Relaxed structures: P63/mmc Mg(0001) on Pm-3m ThTe(100)

14 cells of Mg(0001) on 8 of ThTe(100), with [1-100] along [011]; the film is strained by +0.1% and −0.9% in the plane and +0.3% along its normal. The learned potential PET-MAD placed the film on the substrate, for up to three pairs of terminations. DFT then relaxed up to 6 Å on each side of the interface, with the rest of the substrate held and the rest of the film rigid, and the same atoms of each slab alone.

The interface (Mg70Te24Th24), relaxed in r2SCAN+rVV10:
118
Lattice="3.852 3.852 0 -15.4079 15.4079 0 0 0 35.84" pbc="T T F"
Te -1.928 1.929 6.596
Te 1.924 1.929 6.596
Te -5.78 5.781 6.596
Te -1.928 5.781 6.596
Te -9.632 9.633 6.596
Te -5.78 9.633 6.596
Te -13.484 13.485 6.596
Te -9.632 13.485 6.596
Th -0.001 3.85 8.316
Th 3.851 3.85 8.316
Th -3.853 7.702 8.316
Th -0.001 7.702 8.316
Th -7.705 11.554 8.316
Th -3.853 11.554 8.316
Th -11.557 15.406 8.316
Th -7.705 15.406 8.316
Te -1.924 1.928 10.365
Te 1.928 1.928 10.365
Te -5.776 5.78 10.365
Te -1.924 5.78 10.365
Te -9.628 9.633 10.365
Te -5.776 9.633 10.365
Te -13.48 13.485 10.365
Te -9.628 13.485 10.365
Th -0.002 7.704 12.249
Th 0 0.003 12.272
Th 0.003 3.854 12.277
Th -7.702 7.703 12.264
Th -3.85 7.708 12.284
Th -11.553 11.559 12.285
Th -7.706 11.557 12.256
Th -11.557 15.407 12.253
Te 1.917 1.927 14.207
Te -1.938 5.769 14.188
Te 1.928 5.771 14.21
Te -5.779 9.619 14.199
Te -1.932 9.632 14.218
Te -9.631 13.479 14.217
Te -5.791 13.479 14.191
Te -9.637 17.321 14.19
Th -0.018 7.681 15.982
Th -7.714 11.539 16.006
Th -3.868 11.558 16.03
Th -11.576 15.392 15.991
Th 0.003 3.861 16.088
Th -3.841 7.713 16.111
Th -11.54 11.564 16.125
Th -11.554 19.256 16.059
Mg -2.334 5.244 18.592
Mg -5.945 12.666 18.642
Mg -10.303 17.05 18.61
Mg -6.746 9.581 18.684
Mg -13.42 16.209 18.735
Mg 0.641 5.949 18.789
Mg -1.652 8.188 18.842
Mg -9.15 11.722 18.943
Mg -11.232 13.859 18.894
Mg 2.64 3.701 19.044
Mg -3.845 10.223 18.993
Mg -0.309 2.78 19.091
Mg -4.777 7.243 19.126
Mg -8.322 14.637 19.144
Mg -3.692 3.874 21.39
Mg -8.108 8.275 21.409
Mg -7.27 11.297 21.398
Mg -14.703 14.861 21.43
Mg -11.676 15.707 21.392
Mg -0.694 4.694 21.457
Mg -2.875 6.866 21.486
Mg -10.313 10.43 21.536
Mg -12.54 12.668 21.513
Mg -1.556 1.629 21.578
Mg 1.499 2.439 21.568
Mg -5.947 6.012 21.584
Mg -5.123 9.078 21.554
Mg -9.535 13.445 21.588
Mg -0.245 2.921 24.079
Mg 2.782 3.747 24.079
Mg -2.446 5.122 24.079
Mg 0.581 5.948 24.079
Mg -4.647 7.324 24.079
Mg -1.62 8.149 24.079
Mg -6.848 9.525 24.079
Mg -3.821 10.35 24.079
Mg -9.049 11.726 24.079
Mg -6.023 12.551 24.079
Mg -11.25 13.927 24.079
Mg -8.224 14.752 24.079
Mg -13.451 16.128 24.079
Mg -10.425 16.953 24.079
Mg -1.522 1.641 26.68
Mg 1.505 2.467 26.68
Mg -3.723 3.842 26.68
Mg -0.696 4.668 26.68
Mg -5.924 6.044 26.68
Mg -2.897 6.869 26.68
Mg -8.125 8.245 26.68
Mg -5.098 9.07 26.68
Mg -10.326 10.446 26.68
Mg -7.299 11.271 26.68
Mg -12.527 12.647 26.68
Mg -9.501 13.472 26.68
Mg -14.728 14.848 26.68
Mg -11.702 15.674 26.68
Mg -0.246 2.92 29.303
Mg 2.78 3.745 29.303
Mg -2.447 5.121 29.303
Mg 0.579 5.946 29.303
Mg -4.648 7.322 29.303
Mg -1.622 8.147 29.303
Mg -6.85 9.523 29.303
Mg -3.823 10.348 29.303
Mg -9.051 11.724 29.303
Mg -6.024 12.55 29.303
Mg -11.252 13.925 29.303
Mg -8.225 14.751 29.303
Mg -13.453 16.126 29.303
Mg -10.426 16.952 29.303

The strained slab of P63/mmc Mg(0001) alone (Mg70), relaxed in r2SCAN+rVV10:
70
Lattice="3.852 3.852 0 -15.4079 15.4079 0 0 0 24" pbc="T T F"
Mg -0.277 2.892 6.778
Mg 2.75 3.716 6.779
Mg -2.48 5.089 6.78
Mg 0.547 5.918 6.781
Mg -4.681 7.292 6.779
Mg -1.656 8.12 6.78
Mg -6.88 9.497 6.782
Mg -3.855 10.323 6.78
Mg -9.081 11.697 6.783
Mg -6.06 12.526 6.781
Mg -11.281 13.897 6.779
Mg -8.251 14.721 6.776
Mg -13.483 16.098 6.78
Mg -10.457 16.922 6.782
Mg -1.548 1.62 9.402
Mg 1.478 2.446 9.401
Mg -3.75 3.822 9.404
Mg -0.722 4.645 9.404
Mg -5.949 6.023 9.404
Mg -2.922 6.846 9.401
Mg -8.149 8.226 9.403
Mg -5.123 9.05 9.403
Mg -10.351 10.427 9.405
Mg -7.324 11.253 9.405
Mg -12.55 12.627 9.402
Mg -9.525 13.455 9.403
Mg -14.754 14.827 9.404
Mg -11.727 15.653 9.405
Mg -0.275 2.891 12
Mg 2.752 3.717 12
Mg -2.476 5.093 12
Mg 0.55 5.918 12
Mg -4.677 7.294 12
Mg -1.651 8.119 12
Mg -6.878 9.495 12
Mg -3.852 10.32 12
Mg -9.079 11.696 12
Mg -6.053 12.521 12
Mg -11.281 13.897 12
Mg -8.254 14.723 12
Mg -13.482 16.098 12
Mg -10.455 16.924 12
Mg -1.552 1.612 14.601
Mg 1.475 2.437 14.601
Mg -3.753 3.813 14.601
Mg -0.726 4.638 14.601
Mg -5.954 6.014 14.601
Mg -2.928 6.839 14.601
Mg -8.155 8.215 14.601
Mg -5.129 9.04 14.601
Mg -10.357 10.416 14.601
Mg -7.33 11.241 14.601
Mg -12.558 12.617 14.601
Mg -9.531 13.443 14.601
Mg -14.759 14.818 14.601
Mg -11.732 15.644 14.601
Mg -0.277 2.89 17.224
Mg 2.75 3.715 17.224
Mg -2.478 5.091 17.224
Mg 0.549 5.916 17.224
Mg -4.679 7.292 17.224
Mg -1.652 8.117 17.224
Mg -6.88 9.493 17.224
Mg -3.853 10.319 17.224
Mg -9.081 11.694 17.224
Mg -6.055 12.52 17.224
Mg -11.282 13.895 17.224
Mg -8.256 14.721 17.224
Mg -13.483 16.096 17.224
Mg -10.457 16.922 17.224

The interface (Mg70Te24Th24), relaxed in r2SCAN+rVV10:
118
Lattice="3.852 3.852 0 -15.4079 15.4079 0 0 0 35.84" pbc="T T F"
Th 0 0.005 6.85
Th -3.852 3.857 6.85
Th 0 3.857 6.85
Th -7.704 7.709 6.85
Th -3.852 7.709 6.85
Th -11.556 11.561 6.85
Th -7.704 11.561 6.85
Th -11.556 15.413 6.85
Te -1.921 1.931 8.593
Te 1.931 1.931 8.593
Te -5.773 5.783 8.593
Te -1.921 5.783 8.593
Te -9.625 9.635 8.593
Te -5.773 9.635 8.593
Te -13.477 13.487 8.593
Te -9.625 13.487 8.593
Th 0.002 0.006 10.492
Th -3.85 3.858 10.492
Th 0.002 3.858 10.492
Th -7.702 7.71 10.492
Th -3.85 7.71 10.492
Th -11.554 11.562 10.492
Th -7.702 11.562 10.492
Th -11.554 15.414 10.492
Te -1.922 1.934 12.425
Te 1.93 1.931 12.423
Te -5.772 5.784 12.424
Te -1.923 5.783 12.427
Te -9.626 9.634 12.425
Te -5.774 9.636 12.423
Te -13.479 13.487 12.424
Te -9.624 13.488 12.427
Th 0.006 0.004 14.37
Th -3.847 3.858 14.376
Th 0.008 3.856 14.373
Th -7.695 7.707 14.37
Th -3.846 7.71 14.372
Th -11.548 11.562 14.375
Th -7.697 11.56 14.374
Th -11.55 15.411 14.372
Te -1.909 1.937 16.128
Te -5.766 5.791 16.124
Te -1.93 5.774 16.128
Te -5.77 9.638 16.117
Te -9.614 13.497 16.133
Te -5.774 13.473 16.123
Te -13.474 17.333 16.117
Te -9.635 17.337 16.119
Mg 2.268 3.501 18.64
Mg 0.056 5.67 18.587
Mg -2.143 7.86 18.595
Mg -7.388 9.245 18.622
Mg -9.568 11.462 18.59
Mg -11.748 13.653 18.605
Mg -13.976 15.83 18.645
Mg -0.729 2.673 18.727
Mg -2.987 4.828 18.712
Mg -5.148 7.082 18.708
Mg -4.31 10.084 18.67
Mg -6.555 12.254 18.697
Mg -8.708 14.515 18.74
Mg -10.966 16.668 18.679
Mg 1.008 2.194 21.242
Mg -1.214 4.41 21.247
Mg 1.813 5.234 21.236
Mg -3.405 6.598 21.244
Mg -0.398 7.414 21.227
Mg -5.618 8.818 21.242
Mg -2.575 9.623 21.239
Mg -7.824 10.994 21.228
Mg -4.79 11.829 21.239
Mg -10.01 13.206 21.234
Mg -6.973 14.027 21.247
Mg -12.223 15.398 21.23
Mg -9.193 16.249 21.246
Mg -11.394 18.428 21.234
Mg -0.77 2.64 23.831
Mg 2.256 3.465 23.831
Mg -2.971 4.841 23.831
Mg 0.055 5.666 23.831
Mg -5.173 7.042 23.831
Mg -2.146 7.867 23.831
Mg -7.374 9.243 23.831
Mg -4.347 10.069 23.831
Mg -9.575 11.444 23.831
Mg -6.548 12.27 23.831
Mg -11.776 13.645 23.831
Mg -8.749 14.471 23.831
Mg -13.977 15.847 23.831
Mg -10.95 16.672 23.831
Mg 0.979 2.185 26.432
Mg -1.222 4.386 26.432
Mg 1.805 5.212 26.432
Mg -3.423 6.587 26.432
Mg -0.396 7.413 26.432
Mg -5.624 8.789 26.432
Mg -2.597 9.614 26.432
Mg -7.825 10.99 26.432
Mg -4.799 11.815 26.432
Mg -10.026 13.191 26.432
Mg -7 14.016 26.432
Mg -12.227 15.392 26.432
Mg -9.201 16.217 26.432
Mg -11.402 18.419 26.432
Mg -0.772 2.638 29.055
Mg 2.255 3.463 29.055
Mg -2.973 4.839 29.055
Mg 0.054 5.664 29.055
Mg -5.174 7.04 29.055
Mg -2.147 7.866 29.055
Mg -7.375 9.241 29.055
Mg -4.349 10.067 29.055
Mg -9.576 11.442 29.055
Mg -6.55 12.268 29.055
Mg -11.777 13.644 29.055
Mg -8.751 14.469 29.055
Mg -13.979 15.845 29.055
Mg -10.952 16.67 29.055
